Relaxed structures from a DFT study of these cases:
- (cyclopentadienyl)tris(dimethylamido)hafnium adsorbed on a full inhibitor layer of benzotriazole (bound by benzotriazole + NH2* → C6H4N3* + NH3; 3.4 per nm²) on amorphous Si3N4 with 4.3 NH2 and 4.3 NH per nm²
- the reaction [C6H4N3]* + HfCp(NMe2)3 → NMe2* + [C6H4N3]Hf(C5H5)(NMe2)2 (HfCp(NMe2)3 = (cyclopentadienyl)tris(dimethylamido)hafnium) at a full inhibitor layer of benzotriazole (bound by benzotriazole + NH2* → C6H4N3* + NH3; 3.4 per nm²) on amorphous Si3N4 with 4.3 NH2 and 4.3 NH per nm²
- the reaction N-H* + HfCp(NMe2)3 → N-Hf(C5H5)(NMe2)2* + HNMe2 (HfCp(NMe2)3 = (cyclopentadienyl)tris(dimethylamido)hafnium) at a full inhibitor layer of benzotriazole (bound by benzotriazole + NH2* → C6H4N3* + NH3; 3.4 per nm²) on amorphous Si3N4 with 4.3 NH2 and 4.3 NH per nm²
- (cyclopentadienyl)tris(dimethylamido)hafnium adsorbed on a full inhibitor layer of benzotriazole (bound by benzotriazole + NH2* → C6H4N3* + NH3; 3.4 per nm²), less one molecule per cell, on amorphous Si3N4 with 4.3 NH2 and 4.3 NH per nm²
- the reaction N-H* + HfCp(NMe2)3 → N-Hf(C5H5)(NMe2)2* + HNMe2 (HfCp(NMe2)3 = (cyclopentadienyl)tris(dimethylamido)hafnium) at a full inhibitor layer of benzotriazole (bound by benzotriazole + NH2* → C6H4N3* + NH3; 3.4 per nm²), less one molecule per cell, on amorphous Si3N4 with 4.3 NH2 and 4.3 NH per nm²
- the reaction [C6H4N3]* + HfCp(NMe2)3 → NMe2* + [C6H4N3]Hf(C5H5)(NMe2)2 (HfCp(NMe2)3 = (cyclopentadienyl)tris(dimethylamido)hafnium) at a full inhibitor layer of benzotriazole (bound by benzotriazole + NH2* → C6H4N3* + NH3; 3.4 per nm²), less one molecule per cell, on amorphous Si3N4 with 4.3 NH2 and 4.3 NH per nm²

They can include metastable forms and reference structures, such as a clean host or a free molecule. Learned potentials proposed many of the starting structures, and made any amorphous part.

A slab (C29H57HfN55Si31), relaxed in r2SCAN+rVV10 with the first 39 atoms held:
173
Lattice="10.7284 0 0 0.5929 10.8538 0 0 0 30" pbc="T T F"
H 2.188 4.547 6
H 5.754 2.33 6.18
H 10.494 4.261 6.169
H 3.997 7.335 6.398
H 6.981 8.052 6.418
H 3.483 2.948 6.589
H 6.258 10.457 6.727
H 5.228 4.859 6.786
Si 1.007 4.577 6.898
H 1.956 8.568 7.009
H 10.335 1.802 7.178
N 3.734 6.919 7.282
Si 5.192 1.868 7.478
N 3.711 2.662 7.536
N 8.811 6.255 7.483
H 2.967 10.382 7.474
N 5.474 0.144 7.553
H 8.732 0.884 7.606
H 11.187 8.916 7.608
N 0.959 6.191 7.706
Si 7.428 7.49 7.714
N 8.138 0.096 7.828
Si 4.791 5.75 7.882
Si 2.231 7.385 7.867
N 10.335 8.554 8.019
N 1.193 3.546 8.275
Si 10.277 6.88 8.401
N 3.258 10.443 8.433
Si 10.619 2.415 8.501
N 6.178 6.616 8.522
Si 6.697 0.455 8.707
N 6.376 2.136 8.839
Si 2.889 3.427 8.774
Si 9.291 9.658 8.783
Si 8.696 4.95 8.914
N 7.897 8.588 8.904
N 9.094 3.269 8.985
N 3.942 4.813 9.137
N 2.371 7.853 9.543
Si 2.26 0.794 9.615
N 0.54 1.145 9.568
Si 3.487 9.262 9.632
Si 7.497 3.025 9.845
N 9.804 5.955 9.788
N 7.274 4.739 9.892
N 3.081 2.259 9.991
N 4.98 8.627 10.016
Si 6.637 8.923 10.038
Si 6.422 6.195 10.215
N 7.099 10.534 10.34
N 9.642 10.531 10.314
Si 3.931 5.095 10.823
N 3.427 10.561 10.803
Si 10.52 0.279 10.906
Si 1.959 7.075 11.101
N 7.049 7.587 11.089
N 5.014 6.288 11.246
N 2.299 5.344 11.268
N 7.786 2.448 11.46
Si 10.03 5.754 11.454
Si 8.418 10.368 11.511
Si 3.67 2.441 11.61
N 4.642 3.789 11.59
Si 4.689 7.94 11.631
N 0.962 9.694 11.618
N 11.102 7.062 11.746
N 10.519 4.126 11.86
N 3.028 7.995 12.138
N 4.741 1.261 12.239
N 10.473 1.363 12.282
Si 9.407 2.769 12.322
Si 1.449 4.219 12.289
Si 4.377 10.699 12.257
Si 10.641 8.583 12.425
N 8.959 8.879 12.359
H 5.073 4.025 12.48
N 8.71 6.016 12.506
Si 7.965 7.511 12.488
Si 6.449 1.78 12.565
N 2.221 2.696 12.553
N 5.278 9.268 12.59
Si 2.142 9.364 12.846
N 7.382 0.393 12.913
Si 1.263 1.398 13.239
H 8.6 5.367 13.282
N 2.948 10.823 13.31
H 5.657 9.203 13.533
H 7.806 10.653 13.719
N 6.163 2.873 13.837
N 8.963 3.266 13.898
N 0.866 8.779 13.872
N 1.565 4.99 13.95
H 6.83 3.553 14.169
N 7.25 7.531 14.184
H 5.303 2.824 14.356
H 9.73 3.717 14.395
N 2.779 5.299 14.398
H 8.515 2.598 14.511
H 0.985 8.041 14.553
N 0.867 1.819 14.844
N 6.923 8.658 14.827
H 9.739 0.824 14.876
N 0.588 4.986 14.854
N 7.316 6.438 14.944
H 2.769 2.642 15.197
C 10.484 1.222 15.565
C 1.992 2.082 15.723
C 2.589 5.513 15.715
C 1.212 5.308 16.005
H 9.982 9.24 15.957
H 2.445 1.156 16.11
C 6.74 8.271 16.102
H 0.087 0.402 16.209
H 9.999 1.969 16.205
C 7.011 6.878 16.179
H 1.849 9.596 16.248
H 4.556 5.979 16.509
H 1.664 2.687 16.577
H 5.161 3.106 16.649
C 3.511 5.809 16.731
H 10.129 7.696 16.837
H 1.782 7.983 16.96
C 10.028 8.785 16.955
N 7.54 1.617 17.226
C 1.685 9.05 17.186
C 6.376 9.014 17.238
H 6.167 10.075 17.175
C 0.734 5.363 17.326
C 6.956 6.195 17.408
H 9.059 8.955 17.445
H 7.166 5.133 17.471
H 10.414 5.194 17.55
C 5.234 2.57 17.588
N 11.116 9.33 17.76
C 6.38 1.834 17.92
H 2.483 9.312 17.881
N 8.266 0.859 18.004
C 3.03 5.84 18.019
H 1.727 0.794 18.295
H 3.305 3.14 18.288
C 1.661 5.608 18.313
C 6.327 8.329 18.429
C 4.208 2.584 18.508
C 6.617 6.94 18.512
H 3.714 6.039 18.835
H 10.618 2.606 18.993
N 7.672 0.552 19.175
C 1.148 0.788 19.205
C 6.465 1.154 19.162
Hf 10.268 10.412 19.223
H 1.345 5.632 19.349
H 10.481 7.299 19.345
H 6.073 8.864 19.337
H 6.565 6.459 19.482
C 0.185 1.747 19.578
C 4.299 1.902 19.742
C 5.419 1.181 20.093
H 9.011 6.8 20.205
C 9.882 7.474 20.236
H 2.423 9.775 20.219
C 1.792 10.652 20.219
N 9.471 8.858 20.299
H 3.456 1.944 20.421
C 10.362 1.352 20.824
H 5.49 0.658 21.039
H 10.48 7.182 21.117
C 0.27 0.155 21.227
H 9.581 1.869 21.363
H 7.694 8.48 21.379
C 8.613 9.086 21.439
H 8.312 10.134 21.503
H 0.655 10.449 22.127
H 9.106 8.821 22.389

A slab (C14H36N50Si31), relaxed in r2SCAN+rVV10 with the first 39 atoms held:
131
Lattice="10.7284 0 0 0.5929 10.8538 0 0 0 30" pbc="T T F"
H 2.188 4.547 6
H 5.754 2.33 6.18
H 10.494 4.261 6.169
H 3.997 7.335 6.398
H 6.981 8.052 6.417
H 3.483 2.948 6.589
H 6.258 10.457 6.727
H 5.228 4.859 6.786
Si 1.007 4.577 6.898
H 1.956 8.568 7.009
H 10.335 1.802 7.178
N 3.734 6.919 7.282
Si 5.192 1.868 7.478
N 3.711 2.662 7.536
N 8.811 6.255 7.483
H 2.967 10.382 7.474
N 5.474 0.144 7.553
H 8.732 0.884 7.606
H 11.187 8.916 7.608
N 0.959 6.191 7.706
Si 7.428 7.49 7.714
N 8.138 0.096 7.828
Si 4.791 5.75 7.882
Si 2.231 7.385 7.867
N 10.335 8.554 8.019
N 1.193 3.546 8.275
Si 10.277 6.88 8.401
N 3.258 10.443 8.433
Si 10.619 2.415 8.501
N 6.178 6.616 8.522
Si 6.697 0.455 8.707
N 6.376 2.136 8.839
Si 2.889 3.427 8.774
Si 9.291 9.658 8.783
Si 8.696 4.95 8.914
N 7.897 8.588 8.904
N 9.094 3.269 8.985
N 3.942 4.813 9.137
N 2.371 7.853 9.543
Si 2.261 0.797 9.616
N 0.541 1.143 9.564
Si 3.483 9.263 9.636
Si 7.498 3.024 9.844
N 9.808 5.954 9.786
N 7.272 4.737 9.889
N 3.078 2.265 9.999
N 4.978 8.634 10.026
Si 6.635 8.921 10.034
Si 6.419 6.193 10.212
N 7.097 10.532 10.34
N 9.642 10.53 10.315
Si 3.927 5.098 10.823
N 3.428 10.565 10.805
Si 10.525 0.272 10.903
Si 1.957 7.081 11.108
N 7.047 7.583 11.074
N 5.01 6.291 11.243
N 2.298 5.345 11.277
Si 10.038 5.749 11.45
N 7.788 2.443 11.457
Si 8.417 10.363 11.509
Si 3.674 2.444 11.617
N 4.647 3.795 11.596
Si 4.686 7.942 11.636
N 0.967 9.682 11.602
N 10.524 4.116 11.844
N 11.102 7.063 11.754
N 3.026 8.003 12.144
N 4.745 1.26 12.237
N 10.488 1.359 12.277
Si 9.416 2.762 12.31
Si 1.448 4.217 12.3
Si 4.378 10.701 12.259
Si 10.635 8.587 12.43
N 8.95 8.871 12.358
H 5.069 4.058 12.48
N 8.708 6.006 12.485
Si 7.961 7.5 12.469
Si 6.453 1.776 12.568
N 2.236 2.706 12.577
N 5.285 9.268 12.603
N 7.385 0.388 12.913
Si 2.134 9.375 12.851
Si 1.272 1.406 13.248
H 8.587 5.348 13.25
N 2.951 10.83 13.313
H 5.589 9.182 13.568
H 7.813 10.641 13.713
N 6.188 2.826 13.887
N 8.958 3.253 13.884
N 1.477 5.035 13.938
N 0.844 8.837 13.872
H 6.787 3.611 14.098
N 7.173 7.461 14.12
H 5.271 2.885 14.3
H 9.716 3.702 14.393
N 2.606 5.569 14.388
H 8.496 2.576 14.473
N 0.392 5.232 14.683
N 6.943 6.286 14.704
H 0.917 8.203 14.653
H 9.809 0.667 14.835
N 0.825 1.841 14.84
N 7.021 8.538 14.898
H 2.617 2.876 15.202
C 10.542 1.064 15.538
C 2.233 6.192 15.526
C 1.862 2.306 15.745
C 0.84 5.973 15.715
C 6.618 6.609 15.968
H 0.255 0.21 16.073
C 6.658 8.025 16.09
H 4.014 7.204 16.249
H 2.36 1.472 16.262
H 10.025 1.694 16.273
C 2.961 7.01 16.405
H 1.427 2.965 16.506
C 10.877 6.545 16.796
H 9.814 6.383 16.932
H 6.266 4.711 16.966
C 6.294 5.789 17.064
C 6.352 8.658 17.307
C 2.267 7.573 17.45
H 6.371 9.736 17.399
C 0.881 7.339 17.647
H 2.789 8.223 18.142
C 6.011 6.425 18.248
C 6.035 7.84 18.366
H 11.117 7.816 18.486
H 5.751 5.838 19.12
H 5.795 8.282 19.325

A molecule (C15H21HfN5), relaxed in r2SCAN+rVV10:
42
C15H21HfN5
C -3.087 -1.444 3.719
C -3.24 -2.794 3.327
C -2.629 -3.298 2.2
C -1.845 -2.412 1.45
N -1.133 -2.613 0.303
N -0.588 -1.461 0.038
N -0.885 -0.492 0.928
C -1.694 -1.059 1.848
C -2.318 -0.558 2.997
H -3.59 -1.103 4.615
H -3.856 -3.445 3.936
H -2.743 -4.331 1.898
H -2.199 0.474 3.303
Hf 0.319 0.454 -0.658
C -1.738 2.007 -0.624
C -0.596 2.827 -0.697
C 0.038 2.583 -1.942
C -0.724 1.616 -2.638
C -1.813 1.246 -1.816
H -2.419 1.937 0.211
H -0.255 3.519 0.058
H 0.929 3.076 -2.3
H -0.499 1.21 -3.612
H -2.566 0.509 -2.052
C 1.593 1.859 1.715
N 1.848 1.047 0.541
C 3.27 0.84 0.36
H 0.52 1.968 1.895
H 2.027 1.398 2.614
H 2.025 2.867 1.623
H 3.714 0.364 1.246
H 3.455 0.196 -0.498
H 3.803 1.791 0.205
C 2.214 0.117 -3
N 1.403 -0.59 -2.028
C 1.461 -2.017 -2.283
H 2.233 1.191 -2.804
H 3.256 -0.233 -2.971
H 1.85 -0.037 -4.028
H 2.495 -2.384 -2.211
H 1.109 -2.252 -3.298
H 0.852 -2.571 -1.574

A molecule (C15H21HfN5), relaxed in r2SCAN+rVV10:
42
C15H21HfN5
C 3.086 -2.035 -3.351
C 2.509 -3.322 -3.444
C 1.374 -3.661 -2.739
C 0.812 -2.673 -1.922
N -0.294 -2.71 -1.119
N -0.365 -1.529 -0.584
N 0.621 -0.686 -0.97
C 1.394 -1.385 -1.832
C 2.547 -1.05 -2.552
H 3.978 -1.823 -3.927
H 2.976 -4.056 -4.088
H 0.93 -4.646 -2.806
H 2.991 -0.065 -2.482
Hf -0.693 0.487 0.377
C -2.114 1.065 -1.642
C -2.923 0.346 -0.727
C -3.082 1.135 0.435
C -2.351 2.333 0.247
C -1.765 2.292 -1.045
H -1.795 0.715 -2.612
H -3.326 -0.644 -0.884
H -3.637 0.862 1.319
H -2.267 3.138 0.962
H -1.136 3.052 -1.482
C -0.586 0.25 3.496
N -0.902 -0.357 2.22
C -1.687 -1.563 2.41
H -1.497 0.505 4.06
H -0.003 -0.437 4.127
H -0.009 1.163 3.357
H -2.632 -1.353 2.935
H -1.924 -2.035 1.456
H -1.138 -2.3 3.013
C 0.834 3.326 0.82
N 0.688 1.891 0.872
C 1.93 1.277 1.323
H 1.098 3.733 1.807
H 1.636 3.625 0.128
H -0.086 3.807 0.496
H 1.83 0.19 1.403
H 2.219 1.65 2.315
H 2.759 1.486 0.632
